Relaxed crystal structures

Bi6ZrO12 (R-3), relaxed in HSE06:
{"group": "R-3", "cell": {"a": 10.198, "c": 9.713}, "sites": [["Bi", "18f", 0.0443, 0.244, 0.6705], ["Zr", "3a", 0, 0, 0], ["O", "18f", 0.04, 0.1892, 0.8827], ["O", "18f", 0.0382, 0.2043, 0.3786]]}

Bi6ZrO12 (P1), relaxed in HSE06:
{"group": "P1", "cell": {"a": 6.701, "b": 6.78, "c": 6.617, "alpha": 98.65, "beta": 99.46, "gamma": 101.27}, "sites": [["Zr", "1a", 0.1473, 0.2894, 0.5894], ["Bi", "1a", 0.8615, 0.7015, 0.4179], ["Bi", "1a", 0.3039, 0.5795, 0.1488], ["Bi", "1a", 0.7006, 0.4139, 0.8546], ["Bi", "1a", 0.5824, 0.1462, 0.3053], ["Bi", "1a", 0.4172, 0.8456, 0.7077], ["Bi", "1a", 0.0027, 0.0094, -0.0026], ["O", "1a", 0.9877, 0.0979, 0.3118], ["O", "1a", 0.0265, 0.9616, 0.6813], ["O", "1a", 0.0981, 0.3095, 0.9269], ["O", "1a", 0.9107, 0.7032, 0.0191], ["O", "1a", 0.3066, 0.9841, 0.0752], ["O", "1a", 0.6923, 0.0261, 0.9296], ["O", "1a", 0.4272, 0.5502, 0.8012], ["O", "1a", 0.559, 0.4304, 0.2024], ["O", "1a", 0.5861, 0.808, 0.4597], ["O", "1a", 0.409, 0.1854, 0.5625], ["O", "1a", 0.85, 0.4343, 0.5869], ["O", "1a", 0.1861, 0.5144, 0.4201]]}

ZrTaO4 (C2/m), relaxed in HSE06:
{"group": "C2/m", "cell": {"a": 9.661, "b": 6.25, "c": 4.852, "beta": 92.24}, "sites": [["Ta", "4g", 0, 0.2826, 0], ["Zr", "4i", 0.2237, 0, 0.5091], ["O", "8j", 0.1519, 0.2638, 0.2916], ["O", "4i", 0.3905, 0, 0.2151], ["O", "4i", 0.083, 0, 0.8026]]}

CsZr2(AsO4)3 (R-3c), relaxed in HSE06:
{"group": "R-3c", "cell": {"a": 8.953, "c": 25.69}, "sites": [["Cs", "6b", 0, 0, 0], ["Zr", "12c", 0, 0, 0.151], ["As", "18e", 0.2784, 0, 0.25], ["O", "36f", 0.0302, 0.1983, 0.8975], ["O", "36f", 0.0675, 0.2113, 0.1991]]}
